Relaxed structures: R-3m KLuS2(0001) on I-42d CuAlSe2(101)

8 cells of KLuS2(0001) on 3 of CuAlSe2(101), with [1-100] along [11-1]; the film is strained by −0.4% and −3.0% in the plane and +1.3% along its normal. The learned potential PET-MAD placed the film on the substrate, for up to three pairs of terminations. DFT then relaxed up to 6 Å on each side of the interface, with the rest of the substrate held and the rest of the film rigid, and the same atoms of each slab alone.

The interface (30 Al, 30 Cu, 24 K, 24 Lu, 48 S and 60 Se atoms), relaxed in r2SCAN+rVV10:
216
Lattice="-2.7877 6.1718 0 -13.9382 -6.1718 0 0 0 61.44" pbc="T T F"
Se -12.922 1.656 6.932
Se -7.347 1.656 6.932
Se -1.771 1.656 6.932
Cu -14.055 -5.812 7.717
Cu -11.267 0.36 7.717
Cu -5.692 0.36 7.717
Cu -14.28 -3.264 8.269
Cu -8.704 -3.264 8.269
Cu -5.917 2.908 8.269
Se -15.204 -0.958 8.557
Se -9.628 -0.958 8.557
Se -4.053 -0.958 8.557
Al -13.839 1.017 9.01
Al -8.264 1.017 9.01
Al -2.689 1.017 9.01
Se -12.479 -3.329 9.771
Se -9.691 2.843 9.771
Se -4.116 2.843 9.771
Al -11.144 -1.414 10.364
Al -5.569 -1.414 10.364
Al -2.781 4.758 10.364
Se -12.547 0.419 10.981
Se -6.972 0.419 10.981
Se -1.397 0.419 10.981
Cu -13.939 -3.895 11.599
Cu -11.151 2.277 11.599
Cu -5.576 2.277 11.599
Se -15.344 -2.043 12.228
Se -9.768 -2.044 12.228
Se -6.98 4.128 12.228
Cu -13.938 -0.186 12.85
Cu -8.363 -0.186 12.85
Cu -2.788 -0.186 12.85
Se -12.544 -4.495 13.482
Se -9.757 1.677 13.482
Se -4.181 1.677 13.482
Al -11.151 -2.642 14.094
Al -8.363 3.53 14.094
Al -2.788 3.53 14.094
Se -12.533 -0.784 14.715
Se -6.958 -0.784 14.715
Se -4.17 5.387 14.715
Al -13.938 -5.098 15.337
Al -11.151 1.073 15.337
Al -5.575 1.073 15.337
Se -9.757 -3.246 15.949
Se -6.969 2.926 15.949
Se -1.394 2.926 15.949
Cu -13.938 -1.383 16.581
Cu -8.363 -1.383 16.581
Cu -5.575 4.789 16.581
Se -15.344 0.475 17.203
Se -9.768 0.475 17.203
Se -4.193 0.475 17.203
Cu -11.151 -3.839 17.824
Cu -8.363 2.333 17.824
Cu -2.788 2.333 17.824
Se -12.544 -1.976 18.456
Se -6.969 -1.976 18.456
Se -4.181 4.195 18.456
Al -11.151 -0.124 19.068
Al -5.575 -0.124 19.068
Al -2.788 6.048 19.068
Se -12.533 1.734 19.69
Se -6.958 1.734 19.69
Se -1.382 1.734 19.69
Al -13.938 -2.58 20.311
Al -8.363 -2.58 20.311
Al -5.575 3.592 20.311
Se -15.332 -0.728 20.923
Se -9.757 -0.728 20.923
Se -4.181 -0.728 20.923
Cu -13.938 1.135 21.555
Cu -8.363 1.135 21.555
Cu -2.788 1.135 21.555
Se -12.556 -3.179 22.177
Se -9.768 2.993 22.177
Se -4.193 2.993 22.177
Cu -11.151 -1.321 22.798
Cu -5.575 -1.321 22.798
Cu -2.788 4.851 22.798
Se -12.544 0.542 23.43
Se -6.969 0.542 23.43
Se -1.394 0.542 23.43
Al -13.938 -3.777 24.042
Al -11.151 2.394 24.042
Al -5.575 2.394 24.042
Se -15.321 -1.92 24.664
Se -9.745 -1.92 24.664
Se -6.958 4.252 24.664
Al -13.938 -0.062 25.285
Al -8.363 -0.062 25.285
Al -2.788 -0.062 25.285
Se -12.503 -4.36 25.867
Se -9.712 1.819 25.867
Se -4.156 1.804 25.867
Cu -2.831 3.673 26.646
Cu -11.177 -2.498 26.666
Cu -5.625 -2.478 26.709
Se -12.491 -0.52 27.145
Se -1.375 -0.543 27.149
Se -6.956 -0.513 27.186
Cu -13.673 -4.967 27.883
Cu -10.86 1.29 27.918
Cu -5.329 1.279 27.901
Se -15.153 -3.114 28.28
Se -9.573 -3.061 28.336
Se -6.808 3.108 28.381
Al -13.909 -1.149 28.991
Al -8.293 -1.128 29.13
Al -2.768 -1.093 29.058
Al -3.376 2.727 29.199
Al -11.696 -3.531 29.267
Al -9.01 2.761 29.265
Se -15.317 0.53 29.867
Se -9.742 0.575 29.915
Se -4.183 0.61 29.886
Se -12.571 -1.964 30.726
Se -4.005 4.418 30.675
Se -6.919 -1.869 30.867
K -15.141 -1.819 33.042
K -11.595 -0.125 33.103
K -8.15 1.245 33.079
K -4.676 2.596 33.169
S -14.193 -3.864 35.08
S -10.693 -2.295 35.071
S -7.204 -0.768 35.104
S -13.838 0.004 35.07
S -10.329 1.566 35.115
S -6.867 3.062 35.115
S -3.389 4.59 35.091
S -3.716 0.723 35.165
Lu -9.786 -4.331 36.522
Lu -12.901 -2.055 36.528
Lu -16.054 0.278 36.511
Lu -9.419 -0.511 36.56
Lu -5.931 1.015 36.594
Lu -2.434 2.56 36.57
Lu -9.075 3.378 36.554
Lu -5.58 4.883 36.561
S -11.981 -4.095 38.022
S -8.498 -2.551 38.043
S -15.11 -1.763 38.033
S -11.643 -0.219 38.028
S -5 -1.023 38.068
S -1.504 0.519 38.05
S -8.153 1.316 38.059
S -4.653 2.846 38.066
K -14.187 -3.809 40.231
K -10.702 -2.266 40.231
K -7.218 -0.723 40.231
K -13.838 0.048 40.231
K -3.733 0.82 40.231
K -10.354 1.591 40.231
K -6.869 3.134 40.231
K -3.384 4.677 40.231
S -12.908 -2.016 42.428
S -9.423 -0.473 42.428
S -16.044 0.299 42.428
S -5.939 1.07 42.428
S -12.56 1.842 42.428
S -2.454 2.613 42.428
S -9.075 3.385 42.428
S -5.59 4.927 42.428
Lu -11.979 -4.066 43.907
Lu -8.495 -2.523 43.907
Lu -15.115 -1.752 43.907
Lu -5.01 -0.98 43.907
Lu -11.631 -0.209 43.907
Lu -1.526 0.563 43.907
Lu -8.146 1.334 43.907
Lu -4.662 2.877 43.907
S -14.187 -3.802 45.385
S -10.703 -2.259 45.385
S -7.218 -0.716 45.385
S -13.839 0.055 45.385
S -3.733 0.827 45.385
S -10.354 1.598 45.385
S -6.869 3.141 45.385
S -3.385 4.684 45.385
K -13.257 -5.866 47.581
K -9.773 -4.323 47.581
K -6.288 -2.78 47.581
K -12.909 -2.009 47.581
K -2.804 -1.237 47.581
K -9.424 -0.466 47.581
K -5.94 1.077 47.581
K -2.455 2.62 47.581
S -11.986 -4.039 49.722
S -8.502 -2.496 49.722
S -15.115 -1.741 49.726
S -5.017 -0.953 49.722
S -11.63 -0.198 49.726
S -1.533 0.59 49.722
S -8.146 1.345 49.726
S -4.661 2.887 49.726
Lu -14.187 -3.796 51.228
Lu -10.702 -2.253 51.228
Lu -7.218 -0.71 51.228
Lu -13.851 0.092 51.204
Lu -3.733 0.833 51.228
Lu -10.366 1.635 51.204
Lu -6.882 3.178 51.204
Lu -3.397 4.721 51.204
S -13.265 -5.817 52.691
S -9.781 -4.274 52.691
S -6.296 -2.731 52.691
S -12.913 -1.971 52.707
S -2.812 -1.188 52.691
S -9.429 -0.428 52.707
S -5.944 1.115 52.707
S -2.459 2.658 52.707
K -15.131 -1.664 54.601
K -11.647 -0.121 54.601
K -8.162 1.422 54.601
K -4.678 2.965 54.601

The strained slab of R-3m KLuS2(0001) alone (24 K, 24 Lu and 48 S atoms), relaxed in r2SCAN+rVV10:
96
Lattice="-2.7877 6.1718 0 -13.9382 -6.1718 0 0 0 34.56" pbc="T T F"
K -15.093 -1.837 6.608
K -11.613 -0.294 6.608
K -8.126 1.251 6.608
K -4.643 2.792 6.608
S -14.171 -3.864 8.473
S -10.687 -2.321 8.473
S -7.202 -0.778 8.472
S -13.83 0.011 8.466
S -3.717 0.765 8.473
S -10.346 1.553 8.465
S -6.861 3.097 8.465
S -3.376 4.639 8.464
Lu -16.043 0.292 9.934
Lu -12.559 1.835 9.934
Lu -9.074 3.378 9.934
Lu -5.589 4.921 9.934
Lu -12.89 -2.062 9.955
Lu -9.406 -0.519 9.954
Lu -5.921 1.024 9.954
Lu -2.436 2.567 9.954
S -11.967 -4.096 11.421
S -8.482 -2.552 11.42
S -15.111 -1.763 11.412
S -4.997 -1.01 11.42
S -11.626 -0.22 11.412
S -1.513 0.533 11.42
S -8.142 1.323 11.412
S -4.657 2.866 11.412
K -14.181 -3.803 13.605
K -10.696 -2.261 13.605
K -7.212 -0.718 13.605
K -13.832 0.054 13.605
K -3.727 0.825 13.605
K -10.348 1.597 13.605
K -6.863 3.14 13.605
K -3.379 4.683 13.605
S -13.251 -5.868 15.802
S -9.766 -4.325 15.802
S -6.282 -2.782 15.802
S -12.902 -2.01 15.802
S -2.797 -1.239 15.802
S -9.418 -0.468 15.802
S -5.933 1.076 15.802
S -2.449 2.618 15.802
Lu -11.974 -4.061 17.28
Lu -8.489 -2.518 17.28
Lu -15.11 -1.746 17.28
Lu -5.005 -0.975 17.28
Lu -11.625 -0.203 17.28
Lu -1.52 0.568 17.28
Lu -8.141 1.339 17.28
Lu -4.656 2.882 17.28
S -14.181 -3.797 18.759
S -10.697 -2.254 18.759
S -7.212 -0.711 18.759
S -13.833 0.061 18.759
S -3.728 0.832 18.759
S -10.348 1.604 18.759
S -6.864 3.147 18.759
S -3.379 4.69 18.759
K -13.252 -5.861 20.954
K -9.767 -4.318 20.954
K -6.283 -2.775 20.954
K -12.903 -2.003 20.954
K -2.798 -1.232 20.954
K -9.419 -0.46 20.954
K -5.934 1.083 20.954
K -2.45 2.625 20.954
S -11.981 -4.034 23.095
S -8.496 -2.491 23.095
S -15.109 -1.736 23.099
S -5.012 -0.948 23.095
S -11.625 -0.193 23.099
S -1.527 0.595 23.095
S -8.14 1.35 23.099
S -4.655 2.893 23.099
Lu -14.181 -3.79 24.601
Lu -10.697 -2.247 24.601
Lu -7.212 -0.704 24.601
Lu -13.845 0.097 24.578
Lu -3.728 0.838 24.601
Lu -10.361 1.64 24.578
Lu -6.876 3.183 24.578
Lu -3.392 4.726 24.578
S -13.26 -5.811 26.065
S -9.775 -4.268 26.065
S -6.291 -2.725 26.065
S -12.908 -1.966 26.081
S -2.806 -1.182 26.065
S -9.423 -0.423 26.081
S -5.939 1.12 26.081
S -2.454 2.663 26.081
K -15.126 -1.658 27.975
K -11.641 -0.115 27.975
K -8.157 1.428 27.975
K -4.672 2.971 27.975

The interface (30 Al, 30 Cu, 24 K, 24 Lu, 48 S and 60 Se atoms), relaxed in r2SCAN+rVV10:
216
Lattice="-2.7877 6.1718 0 -13.9382 -6.1718 0 0 0 60.48" pbc="T T F"
Se -15.317 -0.845 6.505
Se -9.741 -0.845 6.505
Se -4.166 -0.845 6.505
Se -12.588 -3.244 7.465
Se -9.8 2.928 7.465
Se -4.225 2.928 7.465
Al -14.384 0.839 7.752
Al -8.809 0.839 7.752
Al -3.233 0.839 7.752
Al -11.143 -1.52 8.252
Al -5.568 -1.52 8.252
Al -2.78 4.652 8.252
Se -12.444 0.416 9.007
Se -6.868 0.416 9.007
Se -1.293 0.416 9.007
Cu -13.763 -3.869 9.447
Cu -10.975 2.303 9.447
Cu -5.4 2.303 9.447
Se -15.343 -2.104 10.161
Se -9.768 -2.104 10.161
Se -6.98 4.068 10.161
Cu -13.98 -0.21 10.737
Cu -8.405 -0.21 10.737
Cu -2.83 -0.21 10.737
Se -12.535 -4.495 11.433
Se -9.747 1.677 11.433
Se -4.172 1.677 11.433
Al -11.151 -2.642 12.029
Al -8.363 3.53 12.029
Al -2.788 3.53 12.029
Se -12.533 -0.784 12.651
Se -6.958 -0.784 12.651
Se -4.17 5.387 12.651
Al -13.938 -5.098 13.273
Al -11.151 1.073 13.273
Al -5.575 1.073 13.273
Se -9.757 -3.246 13.884
Se -6.969 2.926 13.884
Se -1.394 2.926 13.884
Cu -13.938 -1.383 14.516
Cu -8.363 -1.383 14.516
Cu -5.575 4.789 14.516
Se -15.344 0.475 15.138
Se -9.768 0.475 15.138
Se -4.193 0.475 15.138
Cu -11.151 -3.839 15.76
Cu -8.363 2.333 15.76
Cu -2.788 2.333 15.76
Se -12.544 -1.976 16.392
Se -6.969 -1.976 16.392
Se -4.181 4.195 16.392
Al -11.151 -0.124 17.003
Al -5.575 -0.124 17.003
Al -2.788 6.048 17.003
Se -12.533 1.734 17.625
Se -6.958 1.734 17.625
Se -1.382 1.734 17.625
Al -13.938 -2.58 18.247
Al -8.363 -2.58 18.247
Al -5.575 3.592 18.247
Se -15.332 -0.728 18.859
Se -9.757 -0.728 18.859
Se -4.181 -0.728 18.859
Cu -13.938 1.135 19.49
Cu -8.363 1.135 19.49
Cu -2.788 1.135 19.49
Se -12.556 -3.179 20.112
Se -9.768 2.993 20.112
Se -4.193 2.993 20.112
Cu -11.151 -1.321 20.734
Cu -5.575 -1.321 20.734
Cu -2.788 4.851 20.734
Se -12.544 0.542 21.366
Se -6.969 0.542 21.366
Se -1.394 0.542 21.366
Al -13.938 -3.777 21.978
Al -11.151 2.394 21.978
Al -5.575 2.394 21.978
Se -15.321 -1.92 22.599
Se -9.745 -1.92 22.599
Se -6.958 4.252 22.599
Al -13.938 -0.062 23.221
Al -8.363 -0.062 23.221
Al -2.788 -0.062 23.221
Se -12.544 -4.381 23.833
Se -9.757 1.791 23.833
Se -4.181 1.791 23.833
Cu -11.151 -2.518 24.465
Cu -8.363 3.654 24.465
Cu -2.788 3.654 24.465
Se -12.556 -0.66 25.086
Se -6.98 -0.66 25.086
Se -4.193 5.511 25.086
Cu -13.942 -4.972 25.716
Cu -11.189 1.213 25.68
Cu -5.552 1.17 25.723
Se -9.787 -3.114 26.349
Se -6.945 3.048 26.301
Se -1.386 3.067 26.349
Al -8.388 -1.271 26.927
Al -13.936 -1.257 26.953
Al -5.534 4.877 26.956
Se -9.772 0.615 27.519
Se -4.049 0.637 27.527
Se -12.49 -5.518 27.563
Al -8.342 2.443 28.166
Al -11.077 -3.69 28.319
Al -2.624 2.438 28.339
Se -6.853 -1.762 28.726
Se -12.453 -1.717 28.809
Se -4.022 4.405 28.789
Cu -5.853 0.458 28.948
Cu -11.546 0.645 29.06
Cu -0.324 0.57 29.069
Cu -5.7 3.015 29.419
Cu -14.016 -3.09 29.742
Cu -8.446 -2.994 29.752
Se -7.377 1.711 30.174
Se -10.166 -4.246 30.431
Se -1.763 1.772 30.449
K -12.959 -0.482 32.608
K -9.558 1.274 32.627
K -2.586 4.404 32.612
K -5.996 2.924 32.747
S -11.139 -4.451 34.508
S -7.661 -2.86 34.555
S -14.297 -2.141 34.557
S -4.186 -1.289 34.613
S -10.784 -0.583 34.55
S -0.707 0.218 34.573
S -7.312 0.999 34.567
S -3.808 2.539 34.595
Lu -12.056 -2.418 35.991
Lu -8.577 -0.843 36.009
Lu -15.209 -0.055 36.017
Lu -5.106 0.717 36.038
Lu -11.733 1.49 36.008
Lu -1.611 2.233 36.036
Lu -8.256 3.052 36.043
Lu -4.761 4.598 36.068
S -13.335 -4.19 37.505
S -9.869 -2.649 37.492
S -6.394 -1.086 37.523
S -12.989 -0.354 37.483
S -2.902 0.459 37.538
S -9.523 1.205 37.502
S -6.037 2.761 37.527
S -2.533 4.299 37.52
K -11.139 -4.47 39.699
K -7.654 -2.927 39.699
K -14.275 -2.155 39.699
K -4.17 -1.384 39.699
K -10.791 -0.612 39.699
K -0.685 0.159 39.699
K -7.306 0.931 39.699
K -3.821 2.473 39.699
S -12.069 -2.406 41.896
S -8.585 -0.863 41.896
S -15.205 -0.091 41.896
S -5.1 0.68 41.896
S -11.721 1.452 41.896
S -1.615 2.223 41.896
S -8.236 2.995 41.896
S -4.752 4.538 41.896
Lu -13.346 -4.213 43.374
Lu -9.862 -2.67 43.374
Lu -6.377 -1.127 43.374
Lu -12.998 -0.355 43.374
Lu -2.893 0.416 43.374
Lu -9.513 1.188 43.374
Lu -6.029 2.731 43.374
Lu -2.544 4.274 43.374
S -11.139 -4.477 44.853
S -7.654 -2.934 44.853
S -14.275 -2.162 44.853
S -4.17 -1.391 44.853
S -10.79 -0.619 44.853
S -0.685 0.152 44.853
S -7.306 0.924 44.853
S -3.821 2.467 44.853
K -12.068 -2.413 47.048
K -8.584 -0.87 47.048
K -15.204 -0.098 47.048
K -5.099 0.673 47.048
K -11.72 1.445 47.048
K -1.615 2.216 47.048
K -8.235 2.988 47.048
K -4.751 4.531 47.048
S -13.339 -4.239 49.189
S -9.855 -2.697 49.189
S -6.37 -1.154 49.189
S -12.999 -0.366 49.193
S -2.886 0.389 49.189
S -9.514 1.177 49.193
S -6.029 2.72 49.193
S -2.545 4.263 49.193
Lu -11.139 -4.483 50.695
Lu -7.654 -2.94 50.695
Lu -14.262 -2.199 50.671
Lu -4.17 -1.397 50.695
Lu -10.778 -0.656 50.671
Lu -0.685 0.146 50.695
Lu -7.293 0.887 50.671
Lu -3.809 2.43 50.671
S -12.06 -2.462 52.159
S -8.576 -0.919 52.159
S -15.2 -0.136 52.175
S -5.091 0.624 52.159
S -11.716 1.407 52.175
S -1.607 2.167 52.159
S -8.231 2.95 52.175
S -4.746 4.493 52.175
K -12.982 -0.443 54.069
K -9.497 1.1 54.069
K -6.013 2.643 54.069
K -2.528 4.186 54.069
